Relaxed structures from a DFT study of these cases:
- methoxo(methyl)bis(methylcyclopentadienyl)hafnium adsorbed on a full inhibitor layer of trimethoxy(propyl)silane (bound by Si(nPr)(OMe)3 + H* → SiC5H13O2* + CH4O; 2.5 per nm²) on amorphous HfO2 with 6.7 OH per nm²
- the reaction [C5H13O2Si]* + Hf(MeCp)2Me(OMe) → Me* + [C5H13O2Si]Hf(MeCp)2(OMe)* (Hf(MeCp)2Me(OMe) = methoxo(methyl)bis(methylcyclopentadienyl)hafnium) at a full inhibitor layer of trimethoxy(propyl)silane (bound by Si(nPr)(OMe)3 + H* → SiC5H13O2* + CH4O; 2.5 per nm²) on amorphous HfO2 with 6.7 OH per nm²
- the reaction O-H* + Hf(MeCp)2Me(OMe) → O-Hf(MeCp)2Me* + MeOH (Hf(MeCp)2Me(OMe) = methoxo(methyl)bis(methylcyclopentadienyl)hafnium) at a full inhibitor layer of trimethoxy(propyl)silane (bound by Si(nPr)(OMe)3 + H* → SiC5H13O2* + CH4O; 2.5 per nm²) on amorphous HfO2 with 6.7 OH per nm²
- the reaction O-H* + Hf(MeCp)2Me(OMe) → O-Hf(MeCp)2(OMe)* + CH4 (Hf(MeCp)2Me(OMe) = methoxo(methyl)bis(methylcyclopentadienyl)hafnium) at a full inhibitor layer of trimethoxy(propyl)silane (bound by Si(nPr)(OMe)3 + H* → SiC5H13O2* + CH4O; 2.5 per nm²) on amorphous HfO2 with 6.7 OH per nm²
- methoxo(methyl)bis(methylcyclopentadienyl)hafnium adsorbed on a full inhibitor layer of trimethoxy(propyl)silane (bound by Si(nPr)(OMe)3 + H* → SiC5H13O2* + CH4O; 2.5 per nm²), less one molecule per cell, on amorphous HfO2 with 6.7 OH per nm²
- the reaction O-H* + Hf(MeCp)2Me(OMe) → O-Hf(MeCp)2Me* + MeOH (Hf(MeCp)2Me(OMe) = methoxo(methyl)bis(methylcyclopentadienyl)hafnium) at a full inhibitor layer of trimethoxy(propyl)silane (bound by Si(nPr)(OMe)3 + H* → SiC5H13O2* + CH4O; 2.5 per nm²), less one molecule per cell, on amorphous HfO2 with 6.7 OH per nm²
- the reaction O-H* + Hf(MeCp)2Me(OMe) → O-Hf(MeCp)2(OMe)* + CH4 (Hf(MeCp)2Me(OMe) = methoxo(methyl)bis(methylcyclopentadienyl)hafnium) at a full inhibitor layer of trimethoxy(propyl)silane (bound by Si(nPr)(OMe)3 + H* → SiC5H13O2* + CH4O; 2.5 per nm²), less one molecule per cell, on amorphous HfO2 with 6.7 OH per nm²
- the reaction O-[C5H13O2Si]* + Hf(MeCp)2Me(OMe) → O-Hf(MeCp)2(OMe)* + [C5H13O2Si]Me* (Hf(MeCp)2Me(OMe) = methoxo(methyl)bis(methylcyclopentadienyl)hafnium) at a full inhibitor layer of trimethoxy(propyl)silane (bound by Si(nPr)(OMe)3 + H* → SiC5H13O2* + CH4O; 2.5 per nm²), less one molecule per cell, on amorphous HfO2 with 6.7 OH per nm²

They can include metastable forms and reference structures, such as a clean host or a free molecule. Learned potentials proposed many of the starting structures, and made any amorphous part.

A slab (C29H70Hf29O70Si3), relaxed in r2SCAN+rVV10 with the first 49 atoms held:
201
Lattice="11.0452 0 0 -0.3012 10.8186 0 0 0 35" pbc="T T F"
H 3.936 6.808 6
O 4.147 7.473 6.655
H 0.503 1.544 7.021
H 2.618 3.776 7.005
O 1.034 0.885 7.479
O 1.971 3.436 7.627
H 6.892 8.544 7.691
O 1.544 9.102 7.869
O 9.528 8.735 8.066
Hf 3.057 7.979 8.209
H 4.377 10.627 8.22
O 2.018 6.307 8.3
O 4.565 9.685 8.311
O 6.901 8.257 8.61
Hf -0.088 9.996 8.559
O 10.165 4.413 8.75
Hf 2.333 1.742 8.914
O 4.261 1.958 8.916
Hf 1.026 4.792 8.981
H 6.879 6.044 8.958
O 9.872 0.572 9.287
O 6.962 5.309 9.578
O 7.571 2.533 9.751
Hf 8.725 8.243 9.782
O 1.72 0.124 9.932
Hf 5.617 9.168 10.042
O 1.548 3.061 10.13
Hf 8.717 4.309 10.109
O 3.958 7.954 10.117
Hf 5.618 2.347 10.356
O 9.403 6.454 10.389
O 10.53 9.066 10.431
O 5.564 0.263 10.567
Hf 8.797 1.012 10.78
O 7.66 9.826 10.836
O 0.983 5.385 10.872
O 5.046 4.194 10.951
O 6.887 7.56 10.973
O 9.74 2.813 11.216
Hf 6.206 5.764 11.69
O 1.466 8.172 11.661
Hf 0.733 10.249 11.7
Hf -0.152 6.857 11.828
Hf 0.517 3.438 11.92
O 7.726 4.499 11.956
O 4.279 2.079 12.061
O 6.846 1.814 12.203
Hf 3.387 7.977 12.179
O 5.192 9.052 12.168
O 9.956 0.163 12.268
O 0.981 1.473 12.338
O 4.174 6.113 12.333
Hf 5.161 0.308 12.649
O 10.293 5.03 12.589
O 2.809 10.179 12.554
Hf 4.012 4.002 12.745
Hf 7.389 8.695 12.743
O 9.408 8.103 12.763
O 2.088 3.823 13.18
O 6.789 6.86 13.473
O 6.686 10.453 13.491
Hf 7.47 3.125 13.634
O 5.743 4.218 13.621
O 0.46 9.909 13.726
O 0.378 6.871 13.891
Hf 10.797 1.071 13.993
O -0.066 3.157 14.241
O 3.015 8.114 14.225
O 8.866 1.736 14.254
O 4.41 0.273 14.538
Hf 10.201 5.153 14.572
Hf 10.163 8.593 14.723
Hf 2.274 10.101 14.716
O 8.271 4.679 14.81
O 7.984 8.784 14.828
H 5.782 4.904 14.862
O 3.19 5.135 15.004
Hf 7.924 0.135 15.132
O 1.574 1.222 15.095
O 6.576 1.863 15.149
Hf 1.866 3.345 15.2
Hf 1.93 6.799 15.346
Hf 7.362 6.754 15.418
O 9.65 10.532 15.41
O 3.862 2.815 15.455
O 9.436 6.848 15.588
O 0.742 5.073 15.808
O 5.852 5.368 15.784
O 0.961 8.564 15.853
Hf 4.988 1.298 16.218
O 6.053 8.022 16.38
H 6.092 9.609 16.674
O 3.072 10.437 16.657
O 6.27 10.608 16.66
Hf 4.219 4.68 16.771
H 5.273 7.606 16.763
H 0.075 2.098 16.886
H 10.005 3.485 17.12
O 3.102 6.569 17.051
O 2.355 3.687 17.373
O 5.266 2.969 17.514
H -0.042 10.485 17.521
C 10.482 2.627 17.605
H 9.253 7.684 17.712
H 3.262 7.199 17.769
H 9.698 1.927 17.904
O 7.696 6.363 17.92
H 0.518 6.897 18.006
H 5.985 3.166 18.141
H 7.701 8.425 18.188
Si 2.988 10.285 18.248
H 10.421 5.582 18.313
C 8.366 7.571 18.332
O 5.127 5.58 18.401
H 0.289 9.059 18.449
O 4.534 0.539 18.54
C 0.15 10.14 18.54
O 0.165 3.011 18.754
Si 1.587 3.852 18.802
C 0.176 6.18 18.761
O 3.388 8.775 18.774
H 1.621 1.08 18.937
Si 6.599 5.651 18.995
H 9.052 10.145 18.962
C 1.724 0 19.065
O 7.089 4.075 19.181
O 1.247 5.393 19.225
H 8.669 7.51 19.376
C 9.997 10.436 19.43
H 10.251 0.688 19.648
H 10.812 6.738 19.609
H 5.882 10.756 19.634
C 5.351 0.643 19.698
H 3.55 2.763 19.722
H 9.113 4.212 19.686
H 5.738 1.662 19.752
H 8.377 2.609 19.789
C 8.202 3.673 19.964
H 1.81 8.209 20.022
C 2.901 8.228 20.007
H 3.267 7.204 20.08
H 5.485 8.188 20.082
H 1.52 10.663 20.148
C 2.675 3.235 20.185
H 10.073 9.909 20.387
H 7.127 8.585 20.511
H 4.773 0.445 20.605
H 3.623 5.116 20.647
H 2.15 2.44 20.727
C 6.676 6.471 20.667
C 6.282 7.951 20.793
H 3.268 8.802 20.862
H 7.999 3.822 21.03
H 10.638 2.455 21.094
H 7.65 6.302 21.144
C 3.132 4.301 21.187
H 8.816 0.632 21.257
H 5.971 5.866 21.257
H 2.257 4.736 21.68
H 5.008 3.38 21.757
H 6.574 1.906 22.003
C 10.798 2.772 22.115
H 9.953 4.83 22.119
H 0.573 0.095 22.191
C 8.369 0.607 22.237
C 4.089 3.739 22.229
C 5.852 8.322 22.207
H 5.608 9.385 22.29
H 4.979 7.74 22.516
C 7.17 1.253 22.622
C 10.472 4.042 22.645
H 2.112 0.812 22.654
H 3.638 2.898 22.764
H 6.654 8.122 22.922
C 1.067 0.689 22.961
H 4.373 4.489 22.973
C 0.413 2.023 23.127
H 9.461 10.134 23.404
C 8.561 10.726 23.365
H 8.405 5.793 23.638
H 6.652 5.556 23.749
H 1.066 0.12 23.892
Hf 9.043 2.38 23.88
O 7.77 3.848 23.937
C 6.913 0.962 23.982
C 10.891 4.076 23.99
C 7.617 5.217 24.142
C 0.453 2.831 24.286
C 7.968 0.134 24.436
H 4.836 0.929 24.511
H 5.592 2.522 24.614
H 10.74 4.889 24.686
C 5.754 1.456 24.784
H 0.875 2.544 25.237
H 7.654 5.456 25.211
H 7.77 10.569 25.44
H 5.922 1.3 25.85
C 9.248 2.209 26.118
H 9.887 1.39 26.466
H 9.666 3.134 26.529
H 8.264 2.063 26.575

A slab (C29H70Hf29O70Si3), relaxed in r2SCAN+rVV10 with the first 49 atoms held:
201
Lattice="11.0452 0 0 -0.3012 10.8186 0 0 0 35" pbc="T T F"
H 3.936 6.808 6
O 4.147 7.473 6.655
H 0.503 1.544 7.021
H 2.618 3.776 7.005
O 1.034 0.885 7.479
O 1.971 3.436 7.627
H 6.892 8.544 7.691
O 1.544 9.102 7.869
O 9.528 8.735 8.066
Hf 3.057 7.979 8.209
H 4.377 10.627 8.22
O 2.018 6.307 8.3
O 4.565 9.685 8.311
O 6.901 8.257 8.61
Hf -0.088 9.996 8.559
O 10.165 4.413 8.75
Hf 2.333 1.742 8.914
O 4.261 1.958 8.916
Hf 1.026 4.792 8.981
H 6.879 6.044 8.958
O 9.872 0.572 9.287
O 6.962 5.309 9.578
O 7.571 2.533 9.751
Hf 8.725 8.243 9.782
O 1.72 0.124 9.932
Hf 5.617 9.168 10.042
O 1.548 3.061 10.13
Hf 8.717 4.309 10.109
O 3.958 7.954 10.117
Hf 5.618 2.347 10.356
O 9.403 6.454 10.389
O 10.53 9.066 10.431
O 5.564 0.263 10.567
Hf 8.797 1.012 10.78
O 7.66 9.826 10.836
O 0.983 5.385 10.872
O 5.046 4.194 10.951
O 6.887 7.56 10.973
O 9.74 2.813 11.216
Hf 6.206 5.764 11.69
O 1.466 8.172 11.661
Hf 0.733 10.249 11.7
Hf -0.152 6.857 11.828
Hf 0.517 3.438 11.92
O 7.726 4.499 11.956
O 4.279 2.079 12.061
O 6.846 1.814 12.203
Hf 3.387 7.977 12.179
O 5.192 9.052 12.168
O 9.954 0.163 12.269
O 0.979 1.473 12.339
O 4.174 6.113 12.335
O 10.294 5.031 12.589
O 2.808 10.179 12.553
Hf 5.159 0.308 12.65
Hf 4.01 4.004 12.745
Hf 7.388 8.694 12.743
O 9.407 8.101 12.764
O 2.088 3.821 13.181
O 6.789 6.858 13.473
O 6.686 10.452 13.491
Hf 7.469 3.123 13.635
O 5.742 4.216 13.621
O 0.458 9.91 13.725
O 0.38 6.871 13.89
Hf 10.795 1.072 13.994
O -0.068 3.159 14.244
O 3.019 8.113 14.224
O 8.863 1.735 14.258
O 4.408 0.262 14.54
Hf 10.202 5.154 14.571
Hf 10.163 8.591 14.722
Hf 2.27 10.098 14.719
O 8.271 4.681 14.807
O 7.984 8.781 14.828
H 5.783 4.901 14.86
O 3.196 5.132 15
Hf 7.921 0.133 15.133
O 1.57 1.223 15.095
O 6.571 1.857 15.146
Hf 1.865 3.344 15.202
Hf 1.938 6.796 15.345
Hf 7.362 6.75 15.417
O 9.648 10.53 15.407
O 3.86 2.809 15.461
O 9.437 6.849 15.591
O 0.746 5.079 15.804
O 5.856 5.362 15.783
O 0.967 8.563 15.849
Hf 4.984 1.288 16.219
O 6.046 8.014 16.372
H 5.25 7.6 16.726
H 6.085 9.605 16.674
O 3.056 10.452 16.663
O 6.264 10.603 16.662
Hf 4.227 4.668 16.77
H 0.048 2.125 16.921
O 3.13 6.575 17.041
H 10.07 3.585 17.12
O 2.352 3.7 17.367
H -0.038 10.527 17.44
O 5.276 2.955 17.51
C 10.481 2.705 17.624
H 9.189 7.735 17.71
H 3.256 7.192 17.777
H 9.645 2.067 17.918
O 7.692 6.348 17.927
H 0.444 6.91 17.942
H 5.998 3.143 18.135
H 7.615 8.406 18.22
H 10.375 5.598 18.349
C 8.317 7.578 18.343
Si 2.936 10.311 18.254
O 5.138 5.537 18.413
H 0.255 9.1 18.375
C 0.106 10.18 18.465
O 4.494 0.545 18.563
C 0.145 6.217 18.736
O 0.175 3.055 18.779
Si 1.593 3.904 18.797
O 3.305 8.795 18.788
H 8.995 10.119 18.765
H 1.562 1.12 18.931
C 1.659 0.038 19.045
Si 6.613 5.607 19
O 7.126 4.036 19.171
O 1.243 5.454 19.178
C 9.898 10.454 19.285
H 8.642 7.519 19.381
H 10.088 0.704 19.478
H 10.816 6.802 19.582
H 3.615 2.924 19.7
C 5.246 0.665 19.761
H 5.713 1.651 19.778
H 8.395 2.568 19.822
H 9.128 4.173 19.756
H 5.718 10.71 19.798
C 8.209 3.63 19.996
H 1.708 8.299 20.04
C 2.8 8.267 20.02
H 3.114 7.228 20.091
H 5.387 8.047 20.087
H 1.425 10.685 20.129
C 2.717 3.342 20.171
H 9.935 9.945 20.254
H 6.997 8.553 20.53
H 4.597 0.58 20.637
H 3.625 5.241 20.628
H 2.245 2.518 20.716
C 6.686 6.414 20.677
C 6.193 7.864 20.803
H 3.196 8.822 20.875
H 7.968 3.771 21.055
H 7.679 6.313 21.133
H -0.001 1.29 21.203
C 3.126 4.431 21.169
H 6.033 5.768 21.281
H 8.441 0.372 21.413
H 2.231 4.867 21.624
H 4.979 3.523 21.804
H 10.57 3.832 21.856
C 0.277 1.759 22.132
C 4.053 3.898 22.25
C 5.724 8.196 22.214
H 6.41 1.911 22.264
H 5.382 9.231 22.291
C 8.47 0.115 22.463
C 0.036 3.108 22.476
H 4.9 7.541 22.513
H 9.993 9.656 22.625
H 3.587 3.07 22.793
H 6.535 8.069 22.937
H 4.323 4.669 22.978
H 5.402 0.698 23.054
H 8.708 4.973 23.075
C 9.135 10.109 23.099
C 0.973 1.155 23.209
C 6.292 1.323 23.175
H 1.307 0.13 23.262
C 7.502 0.493 23.428
H 7.046 4.428 23.369
C 0.569 3.349 23.765
C 8.059 4.452 23.791
Hf 9.706 1.649 24.014
H 6.102 2.016 23.995
O 8.516 3.168 24.055
C 1.143 2.135 24.213
H 1.478 5.22 24.248
H 10.761 5.265 24.236
C 0.577 4.65 24.497
C 8.804 10.03 24.462
H 8.027 5.045 24.713
C 7.613 10.778 24.665
H 1.621 1.988 25.17
H 9.36 9.509 25.227
H 7.412 0.105 25.61
H 0.573 4.5 25.577
C 10.106 1.574 26.231
H 10.788 0.775 26.54
H 10.541 2.516 26.58
H 9.171 1.428 26.779

A slab (C29H70Hf29O70Si3), relaxed in r2SCAN+rVV10 with the first 49 atoms held:
201
Lattice="11.0452 0 0 -0.3012 10.8186 0 0 0 35" pbc="T T F"
H 3.936 6.808 6
O 4.147 7.473 6.655
H 0.503 1.544 7.021
H 2.618 3.776 7.005
O 1.034 0.885 7.479
O 1.971 3.436 7.627
H 6.892 8.544 7.691
O 1.544 9.102 7.869
O 9.528 8.735 8.066
Hf 3.057 7.979 8.209
H 4.377 10.627 8.22
O 2.018 6.307 8.3
O 4.565 9.685 8.311
O 6.901 8.257 8.61
Hf -0.088 9.996 8.559
O 10.165 4.413 8.75
Hf 2.333 1.742 8.914
O 4.261 1.958 8.916
Hf 1.026 4.792 8.981
H 6.879 6.044 8.958
O 9.872 0.572 9.287
O 6.962 5.309 9.578
O 7.571 2.533 9.751
Hf 8.725 8.243 9.782
O 1.72 0.124 9.932
Hf 5.617 9.168 10.042
O 1.548 3.061 10.13
Hf 8.717 4.309 10.109
O 3.958 7.954 10.117
Hf 5.618 2.347 10.356
O 9.403 6.454 10.389
O 10.53 9.066 10.431
O 5.564 0.263 10.567
Hf 8.797 1.012 10.78
O 7.66 9.826 10.836
O 0.983 5.385 10.872
O 5.046 4.194 10.951
O 6.887 7.56 10.973
O 9.74 2.813 11.216
Hf 6.206 5.764 11.69
O 1.466 8.172 11.661
Hf 0.733 10.249 11.7
Hf -0.152 6.857 11.828
Hf 0.517 3.438 11.92
O 7.726 4.499 11.956
O 4.279 2.079 12.061
O 6.846 1.814 12.203
Hf 3.387 7.977 12.179
O 5.192 9.052 12.168
O 9.955 0.162 12.268
O 0.98 1.473 12.338
O 4.176 6.113 12.334
O 10.293 5.03 12.588
O 2.808 10.179 12.554
Hf 5.158 0.308 12.651
Hf 4.013 4.002 12.747
Hf 7.389 8.696 12.742
O 9.407 8.101 12.764
O 2.089 3.824 13.178
O 6.788 6.86 13.474
O 6.687 10.453 13.491
Hf 7.469 3.123 13.635
O 5.745 4.218 13.622
O 0.458 9.909 13.725
O 0.376 6.871 13.891
Hf 10.797 1.071 13.992
O -0.066 3.156 14.238
O 3.017 8.112 14.225
O 8.866 1.735 14.256
O 4.411 0.265 14.541
Hf 10.201 5.153 14.571
Hf 10.163 8.593 14.724
Hf 2.272 10.099 14.72
O 8.271 4.681 14.81
O 7.983 8.782 14.827
H 5.783 4.903 14.862
O 3.193 5.136 15
Hf 7.923 0.134 15.132
O 1.577 1.22 15.087
O 6.575 1.862 15.149
Hf 1.867 3.343 15.196
Hf 1.931 6.797 15.344
O 3.864 2.814 15.445
Hf 7.365 6.751 15.416
O 9.65 10.531 15.411
O 9.437 6.848 15.592
O 0.743 5.071 15.803
O 5.853 5.368 15.783
O 0.965 8.567 15.851
Hf 4.985 1.297 16.217
O 6.076 8.013 16.409
H 6.101 9.61 16.686
O 3.066 10.45 16.664
O 6.271 10.609 16.661
Hf 4.217 4.682 16.768
H 5.322 7.589 16.834
H 0.128 2.012 16.893
H 10.043 3.402 17.044
O 3.09 6.562 17.054
O 2.355 3.684 17.361
O 5.258 2.97 17.513
C 10.512 2.566 17.574
H -0.051 10.432 17.569
H 9.259 7.664 17.739
H 3.261 7.208 17.756
H 9.723 1.873 17.878
O 7.706 6.337 17.948
H 0.534 6.877 18.004
H 5.966 3.161 18.153
H 7.706 8.4 18.22
H 10.428 5.562 18.29
Si 2.993 10.28 18.255
O 5.127 5.586 18.396
C 8.373 7.547 18.361
H 0.301 9.022 18.515
O 4.541 0.53 18.553
C 0.157 10.104 18.59
O 0.162 2.999 18.726
Si 1.586 3.832 18.79
C 0.177 6.159 18.751
O 3.401 8.762 18.756
H 1.616 1.058 18.954
Si 6.592 5.64 19.009
H 9.065 10.09 19.048
C 1.432 10.799 19.09
O 7.059 4.058 19.207
O 1.239 5.368 19.232
H 8.679 7.484 19.405
C 10.014 10.408 19.492
H 9.108 4.195 19.596
H 10.8 6.715 19.594
H 5.887 10.699 19.625
C 5.377 0.609 19.701
H 10.258 0.664 19.685
H 8.381 2.587 19.725
H 3.528 2.699 19.698
H 5.794 1.617 19.751
C 8.217 3.65 19.919
H 3.3 7.17 20.04
H 1.837 8.169 20.011
C 2.929 8.194 19.986
H 5.519 8.203 20.083
C 2.675 3.207 20.165
H 1.544 10.659 20.174
H 10.114 9.908 20.462
H 4.805 0.428 20.617
H 3.743 5.036 20.578
H 7.151 8.561 20.585
H 2.134 2.444 20.735
C 6.655 6.453 20.684
C 6.284 7.938 20.82
H 3.303 8.758 20.845
H 10.508 2.557 20.991
H 8.079 3.787 20.998
C 3.182 4.279 21.135
H 8.657 0.601 21.197
H 7.619 6.265 21.175
H 5.93 5.857 21.258
H 2.332 4.793 21.589
H 4.962 3.249 21.793
H 0.289 5.514 21.788
C 10.866 2.544 22.01
H 9.636 5.128 22.056
C 8.264 0.565 22.2
H 6.665 2.115 22.169
C 4.06 3.688 22.228
C 5.802 8.286 22.224
H 0.414 0.412 22.303
H 5.589 9.354 22.329
C 10.63 5.085 22.507
H 4.898 7.724 22.476
C 7.203 1.35 22.709
C 0.367 1.419 22.69
H 3.529 2.9 22.769
C -0.029 3.682 22.844
H 4.368 4.445 22.955
H 6.564 8.035 22.967
H 9.211 9.817 23.184
C 8.413 10.541 23.245
H 6.65 4.505 23.343
H 10.619 5.71 23.401
H 7.857 5.711 23.83
Hf 9.305 2.078 23.903
C 0.79 1.845 23.961
C 6.987 1.004 24.064
C 0.537 3.24 24.056
O 8.392 3.754 24.149
C 7.417 4.741 24.092
C 7.93 -0.001 24.39
H 5.578 2.533 24.58
H 1.215 1.226 24.737
H 0.726 3.86 24.92
C 5.954 1.587 24.971
H 5.1 0.911 25.074
H 6.922 4.847 25.065
H 7.734 10.349 25.356
H 6.352 1.766 25.971
C 9.668 1.67 26.089
H 10.181 0.727 26.301
H 10.275 2.472 26.521
H 8.72 1.649 26.637

A slab (C15H50Hf28O69Si3), relaxed in r2SCAN+rVV10 with the first 49 atoms held:
165
Lattice="11.0452 0 0 -0.3012 10.8186 0 0 0 30" pbc="T T F"
H 3.936 6.808 6
O 4.147 7.473 6.655
H 0.503 1.544 7.021
H 2.618 3.776 7.005
O 1.034 0.885 7.479
O 1.971 3.436 7.627
H 6.892 8.544 7.691
O 1.544 9.102 7.87
O 9.528 8.735 8.066
Hf 3.057 7.979 8.209
H 4.377 10.627 8.22
O 2.018 6.307 8.3
O 4.565 9.685 8.312
O 6.901 8.257 8.61
Hf -0.088 9.996 8.559
O 10.165 4.413 8.75
Hf 2.333 1.742 8.914
O 4.261 1.958 8.916
Hf 1.026 4.792 8.981
H 6.879 6.044 8.958
O 9.872 0.572 9.287
O 6.962 5.309 9.578
O 7.571 2.533 9.751
Hf 8.725 8.243 9.782
O 1.72 0.124 9.932
Hf 5.617 9.168 10.042
O 1.548 3.061 10.13
Hf 8.717 4.309 10.109
O 3.958 7.954 10.117
Hf 5.618 2.347 10.356
O 9.403 6.454 10.389
O 10.53 9.066 10.431
O 5.564 0.263 10.567
Hf 8.797 1.012 10.78
O 7.66 9.826 10.836
O 0.983 5.385 10.872
O 5.046 4.194 10.951
O 6.887 7.56 10.973
O 9.74 2.813 11.216
Hf 6.206 5.764 11.69
O 1.466 8.172 11.661
Hf 0.733 10.249 11.7
Hf -0.152 6.857 11.828
Hf 0.517 3.438 11.92
O 7.726 4.499 11.956
O 4.279 2.079 12.061
O 6.846 1.814 12.203
Hf 3.387 7.977 12.179
O 5.192 9.052 12.168
O 9.954 0.162 12.269
O 0.98 1.473 12.337
O 4.175 6.114 12.337
Hf 5.159 0.308 12.65
O 10.293 5.03 12.589
O 2.809 10.179 12.553
Hf 4.012 4.003 12.746
Hf 7.39 8.696 12.742
O 9.408 8.102 12.764
O 2.089 3.822 13.18
O 6.79 6.861 13.472
O 6.685 10.453 13.492
Hf 7.471 3.125 13.633
O 5.745 4.219 13.619
O 0.458 9.909 13.725
O 0.381 6.87 13.891
Hf 10.796 1.072 13.992
O -0.065 3.157 14.24
O 3.014 8.113 14.226
O 8.865 1.736 14.255
O 4.41 0.265 14.541
Hf 10.203 5.152 14.572
Hf 10.164 8.594 14.725
Hf 2.27 10.1 14.718
O 8.273 4.679 14.808
O 7.985 8.784 14.828
H 5.787 4.905 14.855
O 3.192 5.136 15.001
Hf 7.923 0.136 15.132
O 1.578 1.224 15.087
O 6.575 1.864 15.149
Hf 1.867 3.345 15.199
Hf 1.931 6.799 15.347
O 3.865 2.817 15.449
Hf 7.365 6.755 15.416
O 9.65 10.534 15.411
O 9.439 6.849 15.585
O 0.744 5.071 15.809
O 5.857 5.368 15.778
O 0.96 8.565 15.857
Hf 4.986 1.298 16.215
O 6.059 8.019 16.386
H 6.092 9.609 16.674
O 3.049 10.446 16.659
O 6.266 10.608 16.659
Hf 4.225 4.681 16.766
H 5.284 7.598 16.775
H 0.134 2.073 16.885
O 3.107 6.567 17.05
H 9.99 3.403 17.09
O 2.369 3.687 17.375
O 5.268 2.968 17.515
C 10.511 2.581 17.593
H 9.291 7.68 17.711
H -0.134 10.457 17.654
H 3.266 7.203 17.764
H 9.765 1.842 17.899
O 7.722 6.368 17.907
H 0.584 6.929 18.038
H 5.989 3.164 18.138
H 7.74 8.433 18.171
Si 2.964 10.287 18.249
H 10.48 5.604 18.263
C 8.397 7.573 18.322
O 5.151 5.586 18.384
O 4.522 0.533 18.536
H 0.235 9.066 18.623
O 0.164 3.024 18.737
C 0.112 10.152 18.674
Si 1.591 3.845 18.799
C 0.217 6.189 18.757
O 3.364 8.773 18.767
H 1.614 1.093 18.936
Si 6.624 5.651 18.975
C 1.721 0.018 19.098
O 7.115 4.08 19.172
O 1.274 5.388 19.234
H 9.046 10.178 19.231
H 8.691 7.511 19.369
H 9.164 4.26 19.54
H 5.9 10.697 19.545
H 10.822 6.72 19.607
C 10.016 10.499 19.625
C 5.382 0.593 19.664
H 5.786 1.604 19.737
H 3.417 2.56 19.743
H 8.474 2.644 19.704
H 10.276 0.758 19.797
C 8.289 3.704 19.882
H 1.792 8.215 20.025
C 2.883 8.224 20.001
H 5.469 8.163 20.021
H 3.24 7.196 20.068
C 2.644 3.194 20.193
H 1.566 10.726 20.182
H 3.837 4.975 20.452
H 7.095 8.6 20.472
H 4.831 0.373 20.584
C 6.689 6.48 20.643
H 10.157 10.021 20.6
C 6.26 7.951 20.747
H 2.034 2.531 20.818
H 3.26 8.792 20.855
H 8.156 3.861 20.957
C 3.307 4.255 21.081
H 7.666 6.339 21.121
H 5.994 5.868 21.235
H 5.125 3.178 21.56
H 2.533 4.82 21.608
C 4.282 3.644 22.079
C 5.791 8.317 22.15
H 5.504 9.369 22.222
H 4.929 7.712 22.442
H 3.797 2.871 22.683
H 4.688 4.394 22.764
H 6.582 8.136 22.883
